Relaxed structures from a DFT study of Pb on Mo's site at the top of the slip by 1/2[1-11] on (110) in Mo (Im-3m)

They can include metastable forms and reference structures, such as a clean host or a free molecule. Learned potentials proposed many of the starting structures, and made any amorphous part.

A guest at one site (Mo119Pb), relaxed in r2SCAN with the slip held:
120
Lattice="7.2765 -5.1453 0 1.8191 10.2905 0 0.4548 -1.2863 22.4573" pbc="T T T"
Mo 5.457 -3.859 1.021
Mo 1.818 -1.285 1.021
Mo 4.549 -1.287 1.022
Mo 7.277 -1.286 1.019
Mo 0.909 1.287 1.023
Mo 3.638 1.286 1.022
Mo 6.367 1.286 1.024
Mo 2.728 3.86 1.02
Mo 5.457 3.859 1.016
Mo 8.187 3.859 1.02
Mo 1.819 6.432 1.016
Mo 4.549 6.431 1.026
Mo 7.279 -5.146 3.245
Mo 3.639 -2.57 3.244
Mo 6.364 -2.572 3.248
Mo 2.732 -0.001 3.248
Mo 5.458 -0.002 3.244
Mo 8.187 -0.002 3.248
Mo 1.817 2.574 3.244
Mo 4.544 2.573 3.246
Mo 7.274 2.572 3.239
Mo 3.639 5.148 3.24
Mo 6.37 5.144 3.247
Mo 2.727 7.719 3.248
Mo 5.456 -3.857 5.467
Mo 1.829 -1.291 5.469
Mo 4.548 -1.286 5.493
Mo 7.267 -1.283 5.469
Mo 0.91 1.287 5.461
Mo 3.64 1.284 5.466
Mo 6.363 1.29 5.467
Mo 2.728 3.86 5.465
Mo 5.457 3.858 5.474
Mo 8.187 3.858 5.465
Mo 1.819 6.431 5.466
Mo 4.551 6.429 5.468
Mo 7.26 -5.187 7.646
Mo 1.835 2.612 7.646
Mo 3.654 -2.586 7.686
Mo 6.372 -2.583 7.713
Mo 2.725 0.012 7.712
Mo 5.444 0.012 7.685
Mo 8.17 0.017 7.683
Mo 4.553 2.575 7.69
Mo 7.28 2.566 7.689
Mo 6.361 5.144 7.689
Mo 3.633 5.152 7.689
Mo 2.744 7.702 7.685
Mo 1.86 -1.44 9.903
Mo 4.549 -1.286 9.906
Mo 7.238 -1.133 9.904
Mo 6.386 1.328 9.919
Mo 8.191 3.827 9.911
Mo 2.72 3.892 9.912
Mo 5.456 3.861 9.905
Mo 1.82 6.431 9.95
Mo 4.527 6.392 9.921
Mo 5.375 -3.864 9.982
Pb 0.91 1.287 9.977
Mo 3.722 1.284 9.976
Mo 4.1 3.85 12.347
Mo 6.797 -3.817 12.414
Mo 3.18 -1.27 12.352
Mo 5.913 -1.297 12.353
Mo 2.295 1.251 12.413
Mo 5.014 1.297 12.384
Mo 7.718 1.259 12.365
Mo 1.39 3.89 12.379
Mo 6.82 3.86 12.35
Mo 5.903 6.418 12.383
Mo 3.199 6.456 12.364
Mo 2.246 8.974 12.376
Mo 4.996 -2.568 14.588
Mo 7.726 -2.571 14.59
Mo 1.369 -0.001 14.592
Mo 4.099 -0.004 14.587
Mo 6.825 -0.003 14.593
Mo 3.185 2.574 14.586
Mo 5.916 2.577 14.585
Mo 8.641 2.575 14.577
Mo 2.276 5.141 14.577
Mo 4.998 5.141 14.586
Mo 7.73 5.143 14.584
Mo 4.09 7.721 14.59
Mo 6.821 -3.857 16.804
Mo 3.185 -1.284 16.809
Mo 5.908 -1.288 16.807
Mo 2.273 1.286 16.802
Mo 5.002 1.288 16.805
Mo 7.731 1.282 16.802
Mo 1.369 3.858 16.805
Mo 4.094 3.861 16.806
Mo 6.824 3.856 16.807
Mo 3.183 6.435 16.803
Mo 5.912 6.429 16.804
Mo 2.27 9.005 16.804
Mo 5.003 -2.573 19.032
Mo 7.731 -2.573 19.03
Mo 1.364 0 19.032
Mo 4.092 0 19.03
Mo 6.823 0 19.028
Mo 3.185 2.574 19.033
Mo 5.913 2.573 19.028
Mo 8.641 2.572 19.032
Mo 2.273 5.146 19.03
Mo 5.003 5.146 19.03
Mo 7.729 5.145 19.03
Mo 4.091 7.717 19.027
Mo 6.822 -3.858 21.255
Mo 3.183 -1.287 21.255
Mo 5.911 -1.286 21.253
Mo 2.274 1.286 21.254
Mo 5.005 1.286 21.255
Mo 7.73 1.288 21.252
Mo 1.363 3.859 21.254
Mo 4.092 3.858 21.251
Mo 6.821 3.859 21.254
Mo 3.186 6.431 21.256
Mo 5.911 6.432 21.253
Mo 2.274 9.005 21.251

A guest at one site (Mo119Pb), relaxed in r2SCAN with the slip held:
120
Lattice="7.2765 -5.1453 0 1.8191 10.2905 0 0.4548 -1.2863 22.4573" pbc="T T T"
Mo 5.454 -3.858 1.019
Mo 1.823 -1.288 1.017
Mo 4.547 -1.289 1.015
Mo 7.28 -1.289 1.018
Mo 0.909 1.286 1.019
Mo 3.635 1.288 1.018
Mo 6.365 1.283 1.012
Mo 2.731 3.862 1.011
Mo 5.461 3.857 1.017
Mo 8.186 3.859 1.018
Mo 1.817 6.435 1.02
Mo 4.548 6.434 1.015
Mo 7.277 -5.146 3.228
Mo 6.361 -2.569 3.236
Mo 2.734 -0.004 3.234
Mo 5.459 0.001 3.24
Mo 8.185 -0.001 3.244
Mo 1.821 2.574 3.241
Mo 4.547 2.573 3.245
Mo 7.275 2.572 3.24
Mo 3.638 5.145 3.24
Mo 6.361 5.148 3.235
Mo 2.734 7.714 3.235
Mo 3.638 -2.572 3.26
Mo 0.938 1.322 5.405
Mo 8.16 3.823 5.408
Mo 5.46 -3.86 5.48
Mo 1.817 -1.286 5.481
Mo 4.546 -1.285 5.462
Mo 7.27 -1.271 5.465
Mo 3.655 1.284 5.467
Mo 6.361 1.278 5.471
Mo 2.734 3.867 5.471
Mo 5.441 3.862 5.467
Mo 1.825 6.415 5.465
Mo 4.548 6.432 5.463
Pb 7.278 -5.145 7.741
Mo 3.638 -2.574 7.7
Mo 6.329 -2.485 7.705
Mo 2.815 0 7.708
Mo 5.471 0.016 7.7
Mo 8.186 0 7.702
Mo 1.813 2.579 7.695
Mo 4.548 2.574 7.697
Mo 7.282 2.567 7.693
Mo 3.624 5.129 7.702
Mo 6.282 5.145 7.706
Mo 2.764 7.631 7.706
Mo 5.441 -3.874 9.92
Mo 1.833 -1.277 9.922
Mo 7.268 -1.263 9.931
Mo 3.662 1.28 9.924
Mo 6.349 1.291 9.924
Mo 2.75 3.858 9.928
Mo 5.432 3.86 9.928
Mo 1.825 6.409 9.93
Mo 4.541 -1.302 9.958
Mo 0.927 1.381 10.038
Mo 8.171 3.775 10.042
Mo 4.555 6.444 9.958
Mo 7.736 1.293 12.347
Mo 1.359 3.849 12.347
Mo 6.819 -3.872 12.386
Mo 3.161 -1.296 12.359
Mo 5.914 -1.272 12.368
Mo 2.282 1.296 12.385
Mo 4.997 1.274 12.355
Mo 6.815 3.846 12.386
Mo 4.101 3.873 12.36
Mo 3.182 6.42 12.365
Mo 5.937 6.447 12.36
Mo 2.273 9.015 12.393
Mo 5 -2.572 14.583
Mo 7.731 -2.572 14.584
Mo 1.369 -0.004 14.588
Mo 4.096 -0.001 14.586
Mo 6.825 0 14.578
Mo 3.185 2.573 14.581
Mo 5.912 2.571 14.583
Mo 8.643 2.572 14.584
Mo 2.27 5.146 14.579
Mo 4.998 5.146 14.585
Mo 7.726 5.151 14.591
Mo 4.096 7.715 14.586
Mo 6.82 -3.86 16.802
Mo 3.183 -1.287 16.8
Mo 5.913 -1.285 16.802
Mo 2.275 1.289 16.803
Mo 5.002 1.285 16.799
Mo 7.731 1.285 16.802
Mo 1.365 3.858 16.799
Mo 4.095 3.859 16.801
Mo 6.82 3.856 16.799
Mo 3.182 6.431 16.8
Mo 5.911 6.434 16.803
Mo 2.275 9.005 16.804
Mo 5.002 -2.572 19.026
Mo 7.731 -2.57 19.028
Mo 1.364 -0.002 19.027
Mo 4.095 0.001 19.027
Mo 6.823 0.001 19.023
Mo 3.182 2.571 19.025
Mo 5.912 2.574 19.029
Mo 8.639 2.572 19.026
Mo 2.276 5.144 19.028
Mo 5.002 5.143 19.024
Mo 7.732 5.147 19.027
Mo 4.093 7.718 19.028
Mo 6.821 -3.861 21.249
Mo 2.275 1.287 21.248
Mo 5.003 1.285 21.244
Mo 7.733 1.287 21.248
Mo 1.363 3.858 21.243
Mo 6.82 3.858 21.25
Mo 3.183 6.431 21.248
Mo 3.183 -1.287 21.251
Mo 5.913 -1.286 21.253
Mo 4.093 3.86 21.253
Mo 5.913 6.433 21.25
Mo 2.274 9.006 21.25

A guest at one site (Mo119Pb), relaxed in r2SCAN with the slip held:
120
Lattice="7.2765 -5.1453 0 1.8191 10.2905 0 0.4548 -1.2863 22.4573" pbc="T T T"
Mo 5.45 -3.856 1.005
Mo 1.825 -1.29 1.006
Mo 4.547 -1.286 1.032
Mo 7.269 -1.283 1.007
Mo 0.911 1.286 0.998
Mo 3.645 1.283 1.005
Mo 6.369 1.287 1.014
Mo 2.73 3.86 1.012
Mo 5.457 3.859 1.016
Mo 8.185 3.858 1.013
Mo 1.818 6.432 1.018
Mo 4.547 6.431 1.015
Mo 7.245 -5.187 3.17
Mo 3.637 -2.572 3.232
Mo 6.373 -2.575 3.247
Mo 2.724 0.001 3.247
Mo 5.459 0 3.232
Mo 8.181 0.016 3.243
Mo 1.849 2.614 3.171
Mo 4.565 2.572 3.24
Mo 7.267 2.564 3.246
Mo 6.35 5.146 3.241
Mo 3.647 5.155 3.246
Mo 2.735 7.702 3.242
Mo 5.365 -3.855 5.483
Mo 1.853 -1.368 5.484
Mo 4.549 -1.287 5.484
Mo 7.242 -1.204 5.486
Pb 0.91 1.286 5.484
Mo 3.73 1.282 5.482
Mo 6.379 1.301 5.48
Mo 2.732 3.862 5.482
Mo 5.456 3.859 5.485
Mo 8.184 3.855 5.482
Mo 1.819 6.432 5.48
Mo 4.536 6.417 5.481
Mo 3.634 -2.572 7.727
Mo 6.374 -2.583 7.713
Mo 2.723 0.009 7.714
Mo 5.46 0 7.726
Mo 8.18 0.014 7.715
Mo 4.57 2.571 7.716
Mo 7.272 2.564 7.71
Mo 6.345 5.148 7.716
Mo 3.642 5.154 7.71
Mo 2.735 7.703 7.715
Mo 7.247 -5.181 7.799
Mo 1.849 2.608 7.8
Mo 1.826 -1.286 9.948
Mo 4.549 -1.289 9.905
Mo 7.269 -1.285 9.949
Mo 6.371 1.28 9.938
Mo 2.737 3.862 9.929
Mo 5.456 3.861 9.924
Mo 8.176 3.86 9.927
Mo 1.818 6.434 9.93
Mo 4.544 6.437 9.938
Mo 5.444 -3.848 9.96
Mo 0.91 1.283 9.974
Mo 3.655 1.272 9.96
Mo 6.817 -3.859 12.378
Mo 3.192 -1.28 12.363
Mo 5.899 -1.291 12.361
Mo 2.277 1.293 12.373
Mo 5.006 1.296 12.375
Mo 7.731 1.281 12.36
Mo 1.359 3.861 12.355
Mo 4.094 3.851 12.352
Mo 6.826 3.862 12.353
Mo 3.184 6.433 12.36
Mo 5.908 6.422 12.374
Mo 2.28 9.003 12.355
Mo 5.002 -2.57 14.581
Mo 7.731 -2.574 14.578
Mo 1.365 0 14.581
Mo 4.092 -0.001 14.579
Mo 6.823 -0.004 14.58
Mo 3.182 2.576 14.583
Mo 5.913 2.572 14.577
Mo 8.639 2.573 14.577
Mo 2.276 5.144 14.575
Mo 5.004 5.146 14.579
Mo 7.733 5.143 14.578
Mo 4.091 7.721 14.576
Mo 6.821 -3.859 16.796
Mo 3.183 -1.286 16.797
Mo 5.912 -1.286 16.795
Mo 2.273 1.286 16.797
Mo 5.005 1.287 16.798
Mo 7.733 1.287 16.793
Mo 1.363 3.861 16.799
Mo 4.092 3.857 16.793
Mo 6.82 3.86 16.798
Mo 3.185 6.431 16.797
Mo 5.91 6.431 16.794
Mo 2.274 9.004 16.795
Mo 5.003 -2.573 19.023
Mo 7.732 -2.572 19.022
Mo 1.364 0 19.023
Mo 4.093 -0.001 19.022
Mo 6.822 0.001 19.026
Mo 3.184 2.572 19.021
Mo 5.912 2.573 19.016
Mo 8.641 2.573 19.021
Mo 2.274 5.146 19.015
Mo 5.002 5.146 19.026
Mo 7.731 5.144 19.021
Mo 4.092 7.717 19.022
Mo 6.82 -3.858 21.247
Mo 3.187 -1.287 21.246
Mo 5.911 -1.29 21.242
Mo 2.274 1.287 21.246
Mo 5 1.287 21.247
Mo 7.729 1.282 21.238
Mo 1.367 3.857 21.247
Mo 4.094 3.862 21.239
Mo 6.825 3.858 21.247
Mo 3.182 6.434 21.248
Mo 5.913 6.434 21.242
Mo 2.273 9.003 21.246

A guest at one site (Mo119Pb), relaxed in r2SCAN with the slip held:
120
Lattice="7.2765 -5.1453 0 1.8191 10.2905 0 0.4548 -1.2863 22.4573" pbc="T T T"
Mo 0.94 1.329 0.943
Mo 8.158 3.817 0.943
Mo 5.462 -3.863 1.02
Mo 1.815 -1.284 1.021
Mo 4.548 -1.286 1.004
Mo 7.271 -1.271 1.015
Mo 3.655 1.286 1.013
Mo 6.358 1.277 1.017
Mo 2.737 3.869 1.017
Mo 5.441 3.859 1.013
Mo 1.824 6.415 1.014
Mo 4.547 6.433 1.004
Mo 6.275 5.15 3.25
Pb 7.276 -5.146 3.258
Mo 3.638 -2.573 3.254
Mo 6.335 -2.49 3.254
Mo 2.82 -0.004 3.25
Mo 5.468 0.016 3.254
Mo 8.186 0 3.253
Mo 1.822 2.575 3.254
Mo 4.548 2.573 3.255
Mo 7.273 2.57 3.254
Mo 3.627 5.128 3.255
Mo 2.762 7.635 3.254
Mo 5.462 -3.861 5.49
Mo 1.815 -1.284 5.489
Mo 4.55 -1.287 5.504
Mo 7.27 -1.271 5.495
Mo 3.654 1.286 5.496
Mo 6.36 1.276 5.491
Mo 2.736 3.87 5.491
Mo 5.442 3.859 5.496
Mo 1.825 6.416 5.494
Mo 4.546 6.432 5.504
Mo 0.942 1.329 5.566
Mo 8.154 3.817 5.566
Mo 7.277 -5.145 7.733
Mo 3.639 -2.572 7.698
Mo 6.363 -2.568 7.726
Mo 2.738 -0.005 7.727
Mo 5.456 0 7.715
Mo 8.185 0.001 7.715
Mo 1.822 2.577 7.718
Mo 4.548 2.573 7.716
Mo 7.274 2.568 7.718
Mo 3.638 5.145 7.715
Mo 6.359 5.151 7.726
Mo 2.734 7.713 7.725
Mo 5.454 -3.856 9.93
Mo 1.822 -1.292 9.929
Mo 4.55 -1.292 9.941
Mo 7.28 -1.286 9.929
Mo 0.907 1.289 9.932
Mo 3.631 1.291 9.931
Mo 6.364 1.288 9.948
Mo 2.731 3.862 9.945
Mo 5.463 3.855 9.928
Mo 8.189 3.854 9.93
Mo 1.816 6.434 9.931
Mo 4.547 6.435 9.94
Mo 6.824 -3.86 12.355
Mo 3.179 -1.288 12.356
Mo 5.914 -1.282 12.357
Mo 2.28 1.285 12.361
Mo 5.006 1.277 12.36
Mo 7.733 1.288 12.369
Mo 1.364 3.853 12.362
Mo 4.092 3.864 12.362
Mo 6.816 3.861 12.353
Mo 3.181 6.428 12.355
Mo 5.913 6.437 12.358
Mo 2.271 9.009 12.357
Mo 5.003 -2.573 14.571
Mo 7.731 -2.572 14.577
Mo 1.364 -0.002 14.572
Mo 4.095 -0.001 14.577
Mo 6.823 0 14.573
Mo 3.184 2.571 14.573
Mo 5.91 2.575 14.579
Mo 8.639 2.573 14.572
Mo 2.275 5.145 14.579
Mo 5.003 5.145 14.571
Mo 7.731 5.147 14.574
Mo 4.092 7.718 14.574
Mo 6.821 -3.86 16.791
Mo 3.183 -1.287 16.791
Mo 5.913 -1.286 16.797
Mo 2.274 1.287 16.791
Mo 5.003 1.284 16.786
Mo 7.732 1.287 16.792
Mo 1.365 3.857 16.785
Mo 4.093 3.86 16.797
Mo 6.821 3.858 16.79
Mo 3.182 6.431 16.79
Mo 5.912 6.433 16.792
Mo 2.274 9.005 16.792
Mo 5.001 -2.576 19.014
Mo 7.733 -2.575 19.02
Mo 1.364 0 19.019
Mo 4.09 0.001 19.02
Mo 6.819 -0.003 19.012
Mo 3.185 2.576 19.012
Mo 5.915 2.572 19.021
Mo 8.64 2.572 19.018
Mo 2.272 5.149 19.021
Mo 5.003 5.147 19.014
Mo 7.729 5.146 19.019
Mo 4.097 7.716 19.019
Mo 6.815 -3.855 21.235
Mo 3.19 -1.29 21.233
Mo 5.914 -1.285 21.244
Mo 2.276 1.289 21.241
Mo 5.002 1.286 21.245
Mo 7.73 1.284 21.241
Mo 1.364 3.859 21.245
Mo 4.092 3.859 21.243
Mo 6.815 3.863 21.234
Mo 3.189 6.427 21.234
Mo 2.274 9.004 21.225
Mo 5.912 6.431 21.26

A guest at one site (Mo119Pb), relaxed in r2SCAN with the slip held:
120
Lattice="7.2765 -5.1453 0 1.8191 10.2905 0 0.4548 -1.2863 22.4573" pbc="T T T"
Mo 4.548 -1.286 1.026
Mo 7.242 -1.202 1.028
Pb 0.91 1.288 1.023
Mo 3.729 1.283 1.024
Mo 6.377 1.302 1.025
Mo 2.732 3.862 1.026
Mo 5.456 3.859 1.026
Mo 8.185 3.854 1.026
Mo 1.819 6.431 1.024
Mo 4.538 6.416 1.026
Mo 7.186 6.434 1.026
Mo 3.671 8.921 1.026
Mo 7.244 -5.187 3.335
Mo 3.638 -2.572 3.274
Mo 6.372 -2.574 3.26
Mo 2.723 0.002 3.259
Mo 5.457 0 3.274
Mo 8.18 0.016 3.265
Mo 1.851 2.615 3.334
Mo 4.564 2.572 3.266
Mo 7.27 2.562 3.261
Mo 6.351 5.145 3.266
Mo 3.646 5.156 3.261
Mo 2.736 7.701 3.264
Mo 5.452 -3.854 5.504
Mo 1.824 -1.29 5.502
Mo 4.548 -1.286 5.478
Mo 7.272 -1.281 5.503
Mo 0.909 1.286 5.511
Mo 3.644 1.282 5.503
Mo 6.367 1.288 5.495
Mo 2.729 3.861 5.496
Mo 5.458 3.859 5.493
Mo 8.186 3.856 5.496
Mo 1.819 6.432 5.493
Mo 4.548 6.429 5.494
Mo 7.277 -5.146 7.713
Mo 3.639 -2.569 7.716
Mo 6.364 -2.572 7.713
Mo 2.731 -0.001 7.712
Mo 5.456 -0.002 7.718
Mo 8.188 -0.004 7.711
Mo 1.82 2.574 7.715
Mo 4.543 2.576 7.71
Mo 7.274 2.57 7.722
Mo 3.641 5.149 7.724
Mo 6.372 5.142 7.71
Mo 2.727 7.718 7.711
Mo 5.458 -3.857 9.926
Mo 1.82 -1.287 9.93
Mo 4.547 -1.287 9.926
Mo 7.278 -1.28 9.931
Mo 0.907 1.283 9.929
Mo 3.639 1.288 9.931
Mo 6.364 1.29 9.919
Mo 2.726 3.853 9.934
Mo 5.46 3.862 9.942
Mo 8.186 3.857 9.934
Mo 1.819 6.435 9.941
Mo 4.55 6.425 9.921
Mo 5.91 6.428 12.346
Mo 6.823 -3.859 12.353
Mo 3.184 -1.286 12.354
Mo 5.912 -1.288 12.351
Mo 2.274 1.29 12.354
Mo 5.005 1.287 12.353
Mo 7.733 1.282 12.352
Mo 1.362 3.86 12.362
Mo 4.09 3.859 12.355
Mo 6.823 3.859 12.364
Mo 3.184 6.434 12.361
Mo 2.274 9.006 12.354
Mo 5.003 -2.573 14.571
Mo 7.731 -2.573 14.57
Mo 1.364 0 14.57
Mo 4.093 0 14.567
Mo 6.82 0.001 14.575
Mo 3.183 2.572 14.57
Mo 5.912 2.572 14.563
Mo 8.642 2.572 14.572
Mo 2.274 5.146 14.564
Mo 5.003 5.145 14.576
Mo 7.731 5.145 14.569
Mo 4.094 7.718 14.567
Mo 6.819 -3.858 16.789
Mo 3.187 -1.287 16.789
Mo 5.91 -1.288 16.784
Mo 2.274 1.286 16.788
Mo 5 1.288 16.79
Mo 7.729 1.282 16.781
Mo 1.365 3.856 16.79
Mo 4.095 3.862 16.782
Mo 6.825 3.858 16.79
Mo 3.183 6.434 16.791
Mo 5.913 6.434 16.784
Mo 2.274 9.004 16.788
Mo 5.003 -2.573 19.032
Mo 7.725 -2.567 19.007
Mo 1.365 0 18.998
Mo 4.099 -0.005 19.005
Mo 6.823 0.003 19.016
Mo 3.183 2.574 19.011
Mo 5.912 2.572 19.017
Mo 8.642 2.572 19.013
Mo 2.273 5.145 19.019
Mo 5.002 5.143 19.017
Mo 7.725 5.15 19.006
Mo 4.098 7.712 19.007
Mo 6.827 -3.861 21.247
Mo 3.18 -1.285 21.246
Mo 5.912 -1.286 21.233
Mo 2.304 1.33 21.17
Mo 5.018 1.287 21.241
Mo 7.722 1.276 21.247
Mo 1.36 3.875 21.243
Mo 4.101 3.87 21.246
Mo 6.806 3.859 21.242
Mo 3.19 6.416 21.242
Mo 5.911 6.432 21.233
Mo 2.242 8.96 21.171
